Relaxed structures from a DFT study of an N vacancy near the interface of Si3N4 on the polar faces of Al0.25Ga0.75N

They can include metastable forms and reference structures, such as a clean host or a free molecule. Learned potentials proposed many of the starting structures, and made any amorphous part.

A periodic cell (Al20Ga55H21N145Si50, charge +3), relaxed in r2SCAN:
291
Lattice="11.4786 0 0 -0.4415 11.4701 0 -0.3003 -0.2072 23.7841" pbc="T T T"
H 7.402 10.385 0.034
N 10.22 1.219 0.455
N 0.038 6.641 0.589
N 6.996 1.976 0.746
N 9.185 4.425 0.676
N 3.848 2.748 0.829
N 0.762 3.56 0.81
N 6.094 5.037 0.755
N 2.172 8.948 0.844
N 10.601 9.701 0.829
N 1.673 0.452 0.928
N 3.113 5.843 0.888
N 8.326 7.388 0.927
N 5.273 8.079 0.903
N 4.409 11.182 0.911
N 7.523 10.449 1.031
Ga 8.751 2.522 1.247
Al 0.435 1.71 1.35
Al 9.304 10.986 1.348
Ga 5.708 3.203 1.417
Ga 10.96 4.886 1.427
Al 4.77 6.3 1.444
Ga 1.819 7.091 1.387
Ga 10.153 7.889 1.374
Al 0.878 10.224 1.424
Ga 3.361 0.955 1.502
Ga 2.592 4.149 1.46
Ga 7.843 5.592 1.453
Ga 3.939 9.361 1.508
Ga 6.665 0.321 1.575
Ga 7.015 8.655 1.557
N 8.799 2.532 3.239
N 9.258 10.958 3.249
N 0.376 1.779 3.259
N 10.977 4.86 3.322
N 10.119 7.865 3.31
N 0.885 10.106 3.325
N 3.506 0.985 3.415
N 5.683 3.335 3.355
N 2.592 4.085 3.394
N 7.837 5.564 3.364
N 4.834 6.35 3.358
N 1.756 7.136 3.367
N 3.922 9.351 3.422
N 6.574 0.233 3.457
N 6.968 8.636 3.456
Ga 1.693 0.469 3.946
Al 3.056 5.854 3.941
Ga 10.118 1.266 3.951
Ga 7.022 2.052 3.987
Ga 3.917 2.787 4.006
Ga 0.822 3.536 3.974
Ga 9.213 4.304 3.959
Al 6.098 5.079 3.976
Ga -0.014 6.627 4
Ga 8.347 7.358 3.989
Al 5.234 8.098 4.019
Al 2.157 8.881 4.002
Ga 10.578 9.67 3.95
Ga 7.499 10.438 4.016
Ga 4.361 11.165 4.06
N 1.702 0.476 5.902
N 10.108 1.244 5.896
N 7.001 1.979 5.929
N 3.907 2.77 5.936
N 0.787 3.556 5.92
N 9.26 4.31 5.9
N 6.114 5.057 5.855
N 3.008 5.859 5.852
N -0.019 6.571 5.942
N 8.347 7.369 5.916
N 5.203 8.142 5.891
N 2.176 8.867 5.898
N 10.553 9.665 5.891
N 7.441 10.463 5.947
N 4.379 11.144 5.998
Al 6.56 0.224 6.541
Ga 8.777 2.513 6.529
Ga 5.678 3.279 6.547
Ga 2.578 4.067 6.527
Al 10.991 4.814 6.52
Ga 7.881 5.568 6.498
Ga 4.785 6.334 6.519
Al 1.73 7.11 6.494
Ga 10.123 7.885 6.534
Ga 6.987 8.648 6.513
Al 3.905 9.376 6.527
Ga 3.462 0.981 6.568
Ga 0.394 1.752 6.566
Ga 0.846 10.158 6.559
Ga 9.23 10.93 6.553
N 6.541 0.219 8.439
N 10.992 4.797 8.416
N 7.83 5.558 8.432
N 1.729 7.103 8.38
N 3.928 9.333 8.413
N 3.425 1.009 8.529
N 0.422 1.704 8.535
N 8.763 2.504 8.466
N 5.635 3.289 8.498
N 2.614 4.011 8.483
N 4.831 6.321 8.473
N 10.109 7.917 8.474
N 6.949 8.625 8.45
N 0.855 10.201 8.531
N 9.22 10.92 8.499
Ga 9.199 4.316 9.022
Al 6.11 5.038 9.043
Ga -0.037 6.609 9.014
Ga 8.318 7.363 9.009
Al 5.226 8.094 9.024
Ga 4.312 11.138 9.049
Ga 10.094 1.237 9.11
Ga 6.982 1.998 9.09
Al 3.902 2.762 9.093
Ga 0.842 3.523 9.116
Ga 3.025 5.82 9.072
Ga 2.161 8.862 9.103
Ga 7.432 10.408 9.071
Al 1.723 0.462 9.17
Ga 10.565 9.697 9.179
N 6.124 5.001 10.935
N -0.026 6.643 10.943
N 8.34 7.379 10.923
N 5.21 8.086 10.913
N 3.902 2.762 11
N 9.183 4.307 10.951
N 2.962 5.836 11.021
N 7.427 10.4 11.03
N 4.252 11.048 10.992
N 1.694 0.463 11.122
N 10.071 1.286 11.057
N 7.032 1.966 11.066
N 0.807 3.499 11.117
N 2.18 8.802 11.072
N 10.559 9.753 11.205
Ga 10.954 4.864 11.486
Ga 4.778 6.271 11.53
Ga 6.462 0.147 11.571
Al 0.345 1.718 11.645
Al 8.779 2.565 11.555
Ga 5.676 3.232 11.619
Ga 7.85 5.618 11.558
Al 1.67 7.064 11.636
Ga 10.09 7.906 11.573
Ga 6.977 8.595 11.552
Al 3.928 9.266 11.594
Ga 3.495 0.972 11.663
Ga 2.59 4.054 11.735
Ga 9.12 11.012 11.726
Ga 0.942 10.109 11.841
H 0.221 1.587 13.236
H 3.907 1.177 13.322
N 6.022 -0.111 13.387
N 8.924 2.913 13.37
N 10.765 5.192 13.438
N 4.972 6.093 13.435
N 8.055 5.762 13.488
N 1.391 7.121 13.52
N 9.979 7.817 13.491
N 6.969 8.273 13.45
N 4.053 8.667 13.549
N 2.92 4.219 13.624
N 5.54 3.133 13.692
N 8.951 -0.051 13.778
H -0.028 4.531 13.813
N 1.577 9.8 13.793
Si 9.109 4.537 13.895
H 4.26 9.611 13.922
H 6.506 3.351 13.957
Si -0.219 6.837 14.025
Si 8.378 7.4 13.982
Si 5.478 7.592 14.023
H 0.347 2.688 14.196
Si 4.534 4.626 14.16
Si 5.449 1.261 14.337
Si 2.391 8.311 14.275
H 9.244 10.922 14.32
Si 8.733 1.658 14.505
Si 6.877 11.136 14.458
N 0.489 3.348 14.999
N 7.15 1.344 15.065
Si 2.16 3.778 15.056
Si 0.885 10.561 15.076
N 1.466 0.773 15.35
N 10.652 10.552 15.54
N 9.145 4.266 15.57
N 10 1.718 15.727
N 3.34 2.678 15.7
N 5.693 7.611 15.745
N 8.458 7.839 15.712
N 4.568 0.386 15.757
N 6.535 10.153 15.794
N 4.672 4.804 15.898
N -0.391 6.754 15.86
Si 10.495 3.311 15.955
N 2.792 7.946 15.969
Si -0.161 0.731 16.078
Si 2.966 1.119 16.143
H 8.948 5.034 16.191
N 1.941 5.178 16.176
Si 7.015 8.577 16.279
Si 0.37 5.425 16.599
Si 9.789 7.574 16.725
Si 4.367 7.887 16.718
N 1.312 10.003 16.711
Si 4.51 3.327 16.795
Si 5.179 10.813 16.755
H 6.368 2.024 16.883
Si 3.433 5.385 16.995
Si -0.318 10.156 17.149
N 11.031 4.103 17.37
Si 2.451 9.024 17.398
N 4.193 9.496 17.396
N 5.655 2.352 17.546
H 6.892 5.963 17.689
N -0.146 0.291 17.834
N 2.509 1.357 17.785
N 10.402 8.819 17.833
N 4.061 6.658 17.919
N 6.722 0.095 18.024
N 3.471 4.021 18.036
N 9.446 6.454 17.97
N 7.1 8.764 18.002
H 1.846 0.684 18.14
Si 7.965 5.988 18.694
Si 7.295 10.385 18.709
Si 2.671 2.74 18.767
Si 10.151 3.95 18.86
Si 5.824 1.288 18.98
N 9.732 2.276 18.968
N 1.816 8.659 19.013
Si 10.376 0.701 19.238
H 8.755 2.27 19.25
N 8.495 4.484 19.325
Si 10.5 6.712 19.277
N 8.919 10.719 19.288
Si 10.034 9.368 19.469
N -0.176 5.294 19.592
Si 4.334 6.267 19.615
Si 6.526 8.146 19.558
N 4.45 11.295 19.848
N 3.918 2.245 19.867
N 1.377 3.133 19.866
N 5.473 4.885 19.975
N 7.527 6.889 20.106
N 4.923 7.889 20.085
N 6.454 2.46 20.2
N 6.606 9.764 20.172
Si 1.58 10.078 20.159
Si 7.154 4.039 20.322
N 2.655 6.068 20.289
N 9.892 7.881 20.267
N -0.11 9.984 20.334
N 2.136 0.322 20.389
Si 1.288 4.828 20.485
Si 3.76 0.737 20.63
Si 4.939 3.357 20.578
Si 2.133 7.73 20.593
Si 4.661 9.657 20.622
Si 1.12 1.637 20.917
H -0.421 10.781 20.91
N 10.986 0.954 20.99
N 2.864 9.307 21.163
Si 8.665 7.386 21.386
N 0.748 7.513 21.713
H 0.235 8.394 21.691
Si 7.229 10.102 21.755
N 8.351 0.285 22.002
N 7.351 4.327 22.043
N 0.732 4.886 22.131
N 4.514 3.616 22.224
N 9.571 6.036 22.182
N 8.144 8.758 22.203
N 5.436 10.122 22.241
N 4.04 0.918 22.321
H 7.562 0.866 22.311
N 10.113 3.062 22.338
Si 9.811 1.262 22.393
N 1.678 2.334 22.388
H 5.439 6.119 22.355
Si -0.162 6.293 22.598
Si 8.963 4.412 22.703
Si 5.757 4.748 22.8
Si 3.398 2.441 22.913
Si 0.37 3.397 22.878
Si 4.406 11.14 23.062
H 1.933 8.729 23.606
H 10.254 9.479 23.591
H 7.954 7.347 23.706
H 5.001 7.934 23.667

A periodic cell (Al20Ga55H21N145Si50, charge +3), relaxed in r2SCAN:
291
Lattice="11.4786 0 0 -0.4415 11.4701 0 -0.3003 -0.2072 23.7841" pbc="T T T"
H 7.265 10.311 0.016
N 10.198 1.206 0.466
N 0.031 6.621 0.582
N 9.168 4.408 0.68
N 6.986 1.986 0.8
N 3.833 2.724 0.832
N 0.744 3.528 0.839
N 6.084 5.034 0.767
N 2.122 8.9 0.838
N 10.56 9.682 0.816
N 4.298 11.086 0.768
N 8.299 7.372 0.919
N 5.239 8.049 0.903
N 1.637 0.43 0.971
N 3.088 5.807 0.977
N 7.464 10.425 0.999
Ga 8.744 2.504 1.251
Al 9.245 10.969 1.314
Ga 6.536 0.272 1.431
Ga 3.379 0.904 1.449
Al 0.385 1.697 1.363
Ga 5.684 3.203 1.41
Ga 10.938 4.867 1.424
Ga 1.772 7.067 1.404
Ga 10.126 7.866 1.354
Al 0.832 10.177 1.416
Ga 2.566 4.08 1.47
Ga 7.834 5.577 1.454
Al 4.777 6.283 1.458
Ga 6.984 8.635 1.547
Ga 3.9 9.335 1.496
N 8.79 2.516 3.248
N 9.228 10.941 3.228
N 0.361 1.756 3.269
N 10.963 4.844 3.325
N 10.103 7.847 3.301
N 0.862 10.085 3.318
N 6.527 0.211 3.37
N 3.488 0.96 3.384
N 5.663 3.323 3.358
N 2.577 4.065 3.407
N 7.824 5.55 3.37
N 4.817 6.331 3.369
N 1.739 7.115 3.379
N 3.897 9.327 3.417
N 6.947 8.615 3.45
Ga 1.684 0.449 3.937
Ga 10.095 1.24 3.946
Ga 6.999 2.015 3.941
Al 3.043 5.833 3.948
Ga 10.545 9.655 3.936
Ga 3.906 2.758 3.996
Ga 0.802 3.52 3.978
Ga 9.197 4.288 3.962
Al 6.088 5.061 3.98
Ga -0.038 6.61 4.002
Ga 8.33 7.346 3.984
Al 5.216 8.086 4.017
Al 2.14 8.866 4.003
Ga 7.457 10.435 3.972
Ga 4.346 11.146 4.039
N 1.697 0.464 5.899
N 10.101 1.231 5.894
N 6.991 1.962 5.905
N 3.897 2.754 5.934
N 0.78 3.545 5.927
N 9.254 4.301 5.906
N 6.107 5.047 5.862
N 3.001 5.846 5.861
N -0.026 6.561 5.947
N 8.339 7.362 5.916
N 5.192 8.131 5.894
N 2.166 8.856 5.901
N 10.542 9.656 5.883
N 7.426 10.459 5.92
N 4.371 11.134 5.987
Al 6.552 0.216 6.532
Ga 8.766 2.502 6.517
Ga 5.674 3.263 6.537
Ga 2.572 4.054 6.532
Al 10.985 4.805 6.525
Ga 7.877 5.561 6.5
Ga 4.779 6.324 6.524
Al 1.723 7.1 6.499
Ga 10.116 7.877 6.532
Ga 6.98 8.645 6.503
Al 3.897 9.368 6.526
Ga 9.215 10.919 6.541
Ga 3.457 0.966 6.568
Ga 0.388 1.739 6.565
Ga 0.835 10.148 6.556
N 6.543 0.217 8.438
N 10.998 4.793 8.423
N 7.833 5.556 8.437
N 1.732 7.099 8.389
N 6.951 8.626 8.447
N 3.929 9.332 8.418
N 3.43 1.006 8.536
N 0.425 1.701 8.538
N 8.764 2.504 8.461
N 5.636 3.286 8.498
N 2.617 4.008 8.494
N 4.833 6.318 8.483
N 10.113 7.913 8.476
N 0.856 10.198 8.532
N 9.221 10.918 8.492
Ga 9.204 4.314 9.026
Al 6.114 5.036 9.046
Ga -0.034 6.606 9.024
Ga 8.321 7.363 9.01
Al 5.231 8.094 9.027
Ga 10.094 1.236 9.108
Ga 6.988 1.999 9.086
Al 3.906 2.761 9.101
Ga 0.844 3.519 9.128
Ga 3.028 5.817 9.084
Ga 2.161 8.861 9.109
Ga 7.438 10.406 9.069
Ga 4.317 11.136 9.054
Al 1.726 0.459 9.174
Ga 10.566 9.695 9.179
N 6.138 5.006 10.947
N 8.352 7.385 10.926
N 5.222 8.09 10.921
N 3.913 2.769 11.018
N 9.2 4.316 10.956
N 2.977 5.84 11.043
N -0.01 6.646 10.955
N 7.445 10.406 11.034
N 4.271 11.051 11.008
N 1.709 0.465 11.126
N 10.08 1.296 11.057
N 7.046 1.979 11.067
N 0.822 3.5 11.139
N 2.19 8.809 11.084
N 10.571 9.758 11.208
Ga 10.97 4.871 11.513
Ga 4.796 6.277 11.541
Ga 6.486 0.159 11.56
Al 8.795 2.578 11.568
Ga 5.69 3.239 11.623
Ga 7.87 5.627 11.569
Ga 10.104 7.908 11.584
Ga 6.994 8.6 11.558
Al 3.938 9.268 11.6
Ga 3.507 0.973 11.682
Al 0.355 1.715 11.66
Al 1.681 7.074 11.657
Ga 9.141 11.022 11.734
Ga 2.604 4.06 11.754
Ga 0.949 10.117 11.854
H 0.226 1.537 13.244
H 3.927 1.18 13.323
N 6.096 -0.047 13.392
N 8.943 2.941 13.381
N 10.79 5.21 13.459
N 8.076 5.784 13.5
N 5.005 6.109 13.454
N 1.418 7.138 13.546
N 10.002 7.825 13.495
N 6.989 8.292 13.46
N 4.069 8.688 13.564
N 5.57 3.151 13.727
N 2.952 4.27 13.671
N 9.012 -0.024 13.794
N 1.578 9.816 13.821
H -0.021 4.536 13.858
Si 9.139 4.562 13.924
H 6.544 3.376 13.962
Si 8.404 7.427 14.01
Si 5.5 7.624 14.043
H 4.274 9.626 13.95
Si -0.199 6.849 14.078
Si 4.577 4.65 14.211
H 0.412 2.653 14.264
Si 2.401 8.342 14.308
H 9.31 10.951 14.336
Si 5.517 1.3 14.361
Si 8.808 1.694 14.53
Si 6.945 11.154 14.469
N 0.521 3.369 15.006
N 7.212 1.361 15.079
Si 2.143 3.875 15.123
Si 0.899 10.588 15.113
N 1.509 0.798 15.364
N 9.179 4.309 15.596
N 10.68 10.608 15.567
N 3.337 2.741 15.714
N 8.488 7.872 15.729
N 4.633 0.447 15.756
N 10.053 1.789 15.758
N 5.706 7.642 15.76
N 6.574 10.169 15.789
N 4.688 4.841 15.94
N -0.367 6.817 15.868
Si 10.559 3.397 16.005
N 2.813 8.033 16.009
Si -0.123 0.784 16.124
Si 3.009 1.155 16.132
H 9.001 5.094 16.207
N 1.92 5.249 16.242
Si 7.044 8.589 16.302
Si 4.386 7.924 16.743
Si 4.532 3.356 16.834
Si 9.828 7.625 16.765
N 1.331 10.051 16.764
Si 5.267 10.87 16.775
H 6.401 2.06 16.89
Si 0.385 5.614 16.851
Si 3.426 5.408 17.047
Si -0.312 10.212 17.189
N 11.049 4.162 17.445
N 4.25 9.566 17.395
Si 2.524 9.151 17.459
N 5.677 2.354 17.553
H 6.958 6.075 17.668
N 2.582 1.358 17.781
N 10.421 8.888 17.85
N -0.124 0.335 17.869
N 4.046 6.708 17.941
N 6.854 0.132 18.022
N 3.473 4.013 18.04
N 9.53 6.466 17.971
N 7.108 8.776 18.012
H 1.947 0.66 18.143
H 8.705 2.193 18.687
Si 8.037 6.038 18.672
Si 7.38 10.375 18.733
Si 2.668 2.734 18.792
Si 10.082 3.92 18.933
Si 5.916 1.294 18.998
N 9.673 2.239 18.99
N 8.409 4.471 19.238
Si 10.746 6.641 19.236
N 2.046 8.82 19.192
Si 10.373 0.706 19.282
N 8.992 10.687 19.344
Si 10.127 9.328 19.538
Si 6.519 8.139 19.575
Si 4.264 6.325 19.652
N 4.991 -0.045 19.802
N 1.311 3.038 19.837
N -0.426 5.058 19.84
N 3.837 2.314 19.951
N 5.402 4.942 20.002
Si 1.517 7.349 19.99
N 2.476 5.913 20.071
N 7.532 6.886 20.105
N 4.898 7.945 20.109
N 6.412 2.526 20.193
N 9.922 7.805 20.21
N 6.652 9.769 20.173
N 2.151 0.348 20.347
Si 7.119 4.097 20.296
Si 1.717 10.101 20.435
Si 1.154 4.667 20.478
N -0.016 9.916 20.493
Si 3.786 0.76 20.643
Si 4.897 3.401 20.597
Si 4.798 9.761 20.651
Si 1.127 1.606 20.917
N 10.994 0.941 21.005
H -0.376 10.73 21.014
Si 8.715 7.387 21.348
N 3.141 9.896 21.504
N 0.728 7.45 21.618
H 0.181 8.315 21.584
Si 7.265 10.11 21.779
N 8.365 0.303 21.998
N 7.34 4.349 22.034
N 0.774 4.843 22.186
N 9.563 6.026 22.215
N 8.214 8.765 22.184
H 7.556 0.852 22.312
N 4.077 0.957 22.321
N 4.501 3.665 22.254
N 5.531 10.161 22.255
Si 9.804 1.267 22.38
N 1.666 2.3 22.405
N 10.108 3.05 22.365
H 5.455 6.155 22.393
Si -0.171 6.242 22.577
Si 8.952 4.41 22.697
Si 5.758 4.769 22.803
Si 4.053 10.84 22.807
Si 3.429 2.424 22.899
Si 0.362 3.358 22.901
H 1.891 8.653 23.601
H 10.193 9.444 23.576
H 7.94 7.324 23.693
H 4.974 7.902 23.667

A periodic cell (Al20Ga55H21N145Si50, charge +3), relaxed in r2SCAN:
291
Lattice="11.4786 0 0 -0.4415 11.4701 0 -0.3003 -0.2072 23.7841" pbc="T T T"
H 7.354 10.234 0.007
N 10.16 1.203 0.463
N -0.024 6.621 0.602
N 9.145 4.405 0.712
N 6.952 1.979 0.754
N 3.796 2.721 0.824
N 0.721 3.53 0.822
N 6.043 5.029 0.822
N 10.53 9.679 0.827
N 4.257 11.085 0.759
N 1.602 0.423 0.892
N 3.061 5.817 0.907
N 8.27 7.363 0.928
N 5.209 8.047 0.916
N 2.088 8.899 0.854
N 7.448 10.411 0.995
Ga 8.69 2.492 1.275
Al 9.223 10.965 1.335
Ga 6.516 0.269 1.406
Ga 3.314 0.9 1.444
Al 0.378 1.679 1.355
Ga 5.658 3.175 1.427
Ga 10.916 4.852 1.45
Ga 1.764 7.055 1.413
Ga 10.091 7.874 1.387
Al 0.809 10.199 1.417
Ga 2.556 4.113 1.468
Ga 7.799 5.571 1.485
Al 4.714 6.28 1.478
Ga 3.868 9.334 1.504
Ga 6.95 8.628 1.563
N 9.208 10.94 3.237
N 6.507 0.201 3.35
N 0.34 1.755 3.261
N 8.765 2.511 3.256
N 10.943 4.838 3.339
N 10.077 7.845 3.317
N 0.84 10.086 3.319
N 3.465 0.956 3.376
N 5.641 3.313 3.365
N 2.555 4.061 3.403
N 7.803 5.546 3.389
N 4.79 6.328 3.383
N 1.712 7.111 3.385
N 3.875 9.323 3.419
N 6.925 8.61 3.459
Ga 1.663 0.447 3.936
Ga 10.081 1.242 3.95
Ga 6.974 2.002 3.944
Ga 10.53 9.656 3.946
Ga 3.88 2.752 3.996
Ga 0.789 3.512 3.982
Ga 9.177 4.281 3.975
Al 6.061 5.054 3.986
Al 3.018 5.829 3.955
Ga -0.056 6.608 4.013
Ga 8.307 7.343 4.001
Al 5.191 8.079 4.024
Al 2.115 8.863 4.003
Ga 7.434 10.434 3.975
Ga 4.326 11.145 4.031
N 1.683 0.46 5.896
N 10.089 1.228 5.895
N 6.979 1.952 5.904
N 3.884 2.748 5.932
N 0.765 3.54 5.929
N 9.24 4.296 5.913
N 6.094 5.04 5.865
N 2.985 5.841 5.865
N 8.324 7.358 5.926
N 5.179 8.128 5.898
N 2.152 8.853 5.9
N 10.528 9.651 5.889
N 7.412 10.454 5.92
N -0.043 6.557 5.954
N 4.359 11.129 5.979
Al 6.538 0.209 6.532
Ga 8.752 2.494 6.518
Ga 5.662 3.256 6.533
Ga 2.56 4.047 6.529
Al 10.972 4.799 6.53
Ga 7.862 5.555 6.504
Ga 4.766 6.319 6.523
Al 1.71 7.098 6.498
Ga 10.101 7.874 6.538
Ga 6.965 8.642 6.507
Al 3.884 9.365 6.523
Ga 9.201 10.916 6.541
Ga 3.445 0.96 6.559
Ga 0.376 1.734 6.564
Ga 0.823 10.145 6.554
N 6.538 0.21 8.435
N 10.99 4.788 8.428
N 7.829 5.551 8.439
N 1.725 7.098 8.385
N 6.948 8.62 8.45
N 3.924 9.326 8.415
N 3.424 0.996 8.523
N 0.42 1.694 8.537
N 8.76 2.498 8.459
N 5.638 3.279 8.491
N 2.613 4.002 8.488
N 4.831 6.314 8.479
N 10.104 7.909 8.48
N 0.85 10.192 8.529
N 9.214 10.914 8.492
Ga 9.195 4.307 9.027
Al 6.112 5.029 9.043
Ga -0.038 6.604 9.018
Ga 8.314 7.355 9.015
Al 5.227 8.089 9.024
Ga 4.312 11.13 9.048
Ga 10.089 1.232 9.104
Ga 6.986 1.99 9.086
Al 3.907 2.75 9.08
Ga 0.842 3.513 9.119
Ga 3.025 5.816 9.07
Ga 2.158 8.857 9.105
Ga 7.431 10.401 9.069
Al 1.725 0.452 9.164
Ga 10.561 9.692 9.175
N 6.141 4.999 10.94
N -0.008 6.646 10.948
N 8.351 7.372 10.933
N 5.227 8.088 10.917
N 3.926 2.75 10.985
N 9.197 4.307 10.96
N 2.979 5.841 11.02
N 7.446 10.399 11.031
N 4.273 11.046 10.997
N 1.716 0.456 11.116
N 10.083 1.289 11.055
N 7.057 1.966 11.066
N 0.826 3.493 11.13
N 2.193 8.805 11.082
N 10.573 9.754 11.206
Ga 10.972 4.867 11.486
Ga 4.796 6.274 11.53
Ga 6.485 0.149 11.566
Al 0.363 1.704 11.636
Al 8.801 2.57 11.574
Ga 5.696 3.226 11.604
Ga 7.867 5.614 11.585
Al 1.688 7.067 11.645
Ga 10.103 7.906 11.576
Ga 6.998 8.595 11.557
Al 3.944 9.266 11.593
Ga 3.516 0.969 11.659
Ga 2.626 4.051 11.709
Ga 9.141 11.015 11.725
Ga 0.954 10.112 11.845
H 0.245 1.495 13.22
H 3.953 1.185 13.321
N 6.075 -0.088 13.391
N 8.975 2.932 13.398
N 10.8 5.219 13.432
N 5.026 6.113 13.434
N 8.088 5.767 13.524
N 1.421 7.135 13.538
N 10.005 7.836 13.494
N 7.005 8.291 13.462
N 3.035 4.211 13.577
N 4.08 8.68 13.558
N 5.615 3.136 13.685
N 9.005 -0.036 13.788
H 0.018 4.553 13.789
N 1.605 9.81 13.823
H 6.591 3.336 13.924
Si 9.164 4.56 13.933
H 4.289 9.625 13.927
Si -0.197 6.859 14.031
Si 8.412 7.415 14.008
Si 5.513 7.614 14.024
H 0.471 2.637 14.075
Si 4.628 4.633 14.146
Si 5.506 1.28 14.335
Si 2.419 8.331 14.29
H 9.296 10.921 14.318
Si 8.802 1.67 14.53
Si 6.931 11.152 14.457
N 0.598 3.329 14.852
Si 2.247 3.782 14.982
N 7.212 1.356 15.08
Si 0.915 10.539 15.125
N 1.507 0.748 15.396
N 9.311 4.285 15.603
N 10.687 10.526 15.562
N 10.093 1.729 15.746
N 3.39 2.676 15.676
N 5.715 7.636 15.749
N 8.501 7.857 15.728
N 4.631 0.402 15.767
N 6.58 10.17 15.79
Si 10.669 3.31 15.874
N 4.761 4.798 15.896
N -0.357 6.76 15.879
N 2.066 5.244 16.042
N 2.827 8.014 16.002
Si -0.119 0.69 16.131
Si 3.02 1.122 16.134
H 9.126 4.994 16.304
Si 7.055 8.591 16.272
Si 0.516 5.483 16.526
Si 4.401 7.931 16.724
H 6.386 2.03 16.849
Si 4.547 3.325 16.783
Si 9.787 7.502 16.805
N 1.318 9.988 16.795
Si 5.261 10.853 16.766
Si 3.506 5.402 16.952
Si -0.337 10.096 17.178
N -0.124 4.063 17.256
N 4.251 9.546 17.43
N 5.7 2.366 17.54
Si 2.529 9.096 17.454
H 6.611 5.896 17.661
N 2.576 1.363 17.785
N -0.144 0.219 17.87
N 9.255 6.345 17.915
N 4.06 6.691 17.918
N 10.427 8.755 17.851
N 6.868 0.142 18.011
N 3.466 4.031 17.988
N 7.075 8.783 17.993
H 2.013 0.633 18.196
H 9.178 2.486 18.344
Si 7.709 6.022 18.619
Si 2.672 2.76 18.731
Si 7.381 10.379 18.705
N 9.975 2.299 18.946
Si -0.349 3.569 18.861
Si 5.973 1.326 18.966
N 1.981 8.772 19.235
Si 10.381 0.618 19.276
N 8.99 10.599 19.338
N 8.457 4.75 19.546
Si 9.856 6.013 19.518
Si 6.422 8.24 19.545
Si 10.105 9.145 19.511
N -0.189 5.149 19.605
Si 4.317 6.36 19.63
N 1.169 3.097 19.718
N 4.934 0.052 19.77
N 5.391 4.995 20.03
N 3.664 2.446 20.053
N 7.372 6.985 20.085
N 4.809 8.02 20.073
N 6.575 9.853 20.14
N 6.374 2.599 20.165
N 2.572 6.005 20.22
N 9.854 7.617 20.216
N 2.093 0.366 20.32
Si 7.121 4.157 20.416
Si 1.869 7.537 20.44
Si 1.626 10.132 20.41
N -0.091 9.842 20.495
Si 3.728 0.845 20.616
Si 4.862 3.456 20.6
Si 1.226 4.84 20.551
Si 4.733 9.844 20.606
N 10.946 0.908 21.02
Si 1.062 1.565 20.955
H -0.506 10.612 21.036
Si 8.573 7.438 21.352
N 3.044 9.856 21.47
H 0.147 8.347 21.586
N 0.702 7.492 21.71
Si 7.181 10.176 21.754
N 8.297 0.35 21.988
N 7.286 4.343 22.137
N 0.7 4.889 22.181
N 9.515 6.008 22.168
N 8.143 8.834 22.161
N 5.444 10.198 22.211
N 3.995 0.952 22.298
N 1.638 2.381 22.331
N 4.486 3.674 22.268
H 7.51 0.889 22.377
Si 9.753 1.267 22.413
N 10.075 3.056 22.358
H 5.422 6.151 22.439
Si -0.241 6.275 22.631
Si 8.911 4.392 22.747
Si 3.982 10.849 22.814
Si 3.403 2.442 22.898
Si 0.319 3.38 22.897
Si 5.709 4.768 22.878
H 1.851 8.658 23.618
H 10.173 9.45 23.588
H 7.9 7.292 23.704
H 4.942 7.883 23.679
